Relaxed structures: Fm-3m NbC(100) on P4/mmm NbRu(101)

4 cells of NbC(100) on 3 of NbRu(101), with [001] along [10-1]; the film is strained by +1.9% and +1.8% in the plane and −0.4% along its normal. The learned potential PET-MAD placed the film on the substrate, for up to three pairs of terminations. DFT then relaxed up to 6 Å on each side of the interface, with the rest of the substrate held and the rest of the film rigid, and the same atoms of each slab alone.

The interface (24 C, 42 Nb and 18 Ru atoms), relaxed in r2SCAN+rVV10:
84
Lattice="0 4.559 0 -9.1159 0 0 0 0 38.4" pbc="T T F"
Nb -6.076 3.106 6.825
Nb -3.038 3.106 6.825
Nb 0.001 3.106 6.825
Ru -7.59 0.832 7.058
Ru -4.551 0.832 7.058
Ru -1.513 0.832 7.058
Ru -7.598 3.11 9.041
Ru -4.559 3.11 9.041
Ru -1.52 3.11 9.041
Nb -9.114 0.823 9.129
Nb -6.075 0.823 9.129
Nb -3.036 0.823 9.129
Ru -7.597 0.763 11.373
Ru -4.558 0.763 11.373
Ru -1.519 0.763 11.373
Nb -6.077 3.042 11.373
Nb -3.039 3.042 11.373
Nb 0 3.042 11.373
Nb -6.07 0.225 13.534
Nb -0.01 0.225 13.534
Nb -3.04 0.252 13.561
Ru -7.598 2.466 13.733
Ru -4.539 2.491 13.759
Ru -1.541 2.491 13.759
Ru -7.598 0.105 15.845
Ru -4.552 0.211 15.902
Ru -1.528 0.211 15.902
Nb -6.07 2.431 15.854
Nb -0.01 2.431 15.854
Nb -3.04 2.53 15.961
Ru -7.598 2.298 17.874
Ru -4.649 2.501 18.026
Ru -1.431 2.501 18.026
Nb -9.06 0.049 18.225
Nb -6.137 0.049 18.225
Nb -3.04 0.403 18.31
C -7.598 1.071 19.769
C -5.332 3.37 20.085
C -0.748 3.37 20.086
C -3.04 0.997 20.41
Nb -3.039 3.268 20.528
Nb -7.598 3.364 20.492
Nb -5.268 1.133 20.55
Nb -0.812 1.133 20.55
Nb -3.04 1.039 22.639
C -7.598 3.35 22.642
C -3.04 3.345 22.648
Nb -5.368 3.376 22.63
Nb -0.712 3.376 22.63
Nb -7.598 1.071 22.684
C -5.319 1.087 22.669
C -0.761 1.087 22.669
C -7.598 1.082 24.841
Nb -5.293 1.077 24.826
Nb -0.787 1.077 24.826
Nb -7.598 3.364 24.815
C -5.323 3.358 24.845
Nb -3.04 3.355 24.83
C -0.758 3.359 24.845
C -3.04 1.077 24.873
Nb -7.597 1.078 27.089
C -5.318 1.078 27.089
Nb -3.039 1.078 27.089
C -0.76 1.078 27.089
C -7.597 3.357 27.089
Nb -5.318 3.357 27.089
C -3.039 3.357 27.089
Nb -0.76 3.357 27.089
C -7.598 1.078 29.337
Nb -5.319 1.079 29.276
C -3.04 1.078 29.337
Nb -0.761 1.079 29.276
Nb -7.598 3.358 29.276
C -5.319 3.358 29.337
Nb -3.04 3.358 29.276
C -0.761 3.358 29.337
Nb -7.598 1.08 31.385
Nb -3.04 1.08 31.385
Nb -5.319 3.36 31.385
Nb -0.761 3.36 31.385
C -5.318 1.077 31.587
C -0.76 1.077 31.587
C -7.597 3.357 31.587
C -3.039 3.357 31.587

The strained slab of Fm-3m NbC(100) alone (24 C and 24 Nb atoms), relaxed in r2SCAN+rVV10:
48
Lattice="0 4.559 0 -9.1159 0 0 0 0 25.6" pbc="T T F"
C -7.593 1.071 7.206
C -3.035 1.071 7.206
C -5.314 3.35 7.206
C -0.756 3.35 7.206
Nb -5.314 1.071 7.369
Nb -0.756 1.071 7.369
Nb -7.593 3.351 7.369
Nb -3.035 3.351 7.369
C -5.314 1.071 9.431
C -0.756 1.071 9.431
C -7.593 3.351 9.431
C -3.035 3.351 9.431
Nb -7.593 1.071 9.486
Nb -3.035 1.071 9.486
Nb -5.314 3.351 9.486
Nb -0.756 3.351 9.486
Nb -5.315 1.072 11.649
Nb -0.757 1.072 11.649
Nb -7.594 3.351 11.649
Nb -3.036 3.351 11.649
C -7.593 1.072 11.697
C -3.035 1.072 11.697
C -5.314 3.351 11.697
C -0.756 3.351 11.697
Nb -7.593 1.071 13.918
C -5.314 1.071 13.918
Nb -3.035 1.071 13.918
C -0.756 1.071 13.918
C -7.593 3.351 13.918
Nb -5.314 3.351 13.918
C -3.035 3.351 13.918
Nb -0.756 3.351 13.918
Nb -5.315 1.072 16.105
Nb -0.757 1.072 16.105
Nb -7.594 3.351 16.105
Nb -3.036 3.351 16.105
C -7.594 1.071 16.166
C -3.036 1.071 16.166
C -5.315 3.351 16.166
C -0.757 3.351 16.166
Nb -7.594 1.074 18.214
Nb -3.036 1.074 18.214
Nb -5.315 3.353 18.214
Nb -0.757 3.353 18.214
C -5.314 1.07 18.416
C -0.756 1.07 18.416
C -7.593 3.35 18.416
C -3.035 3.35 18.416
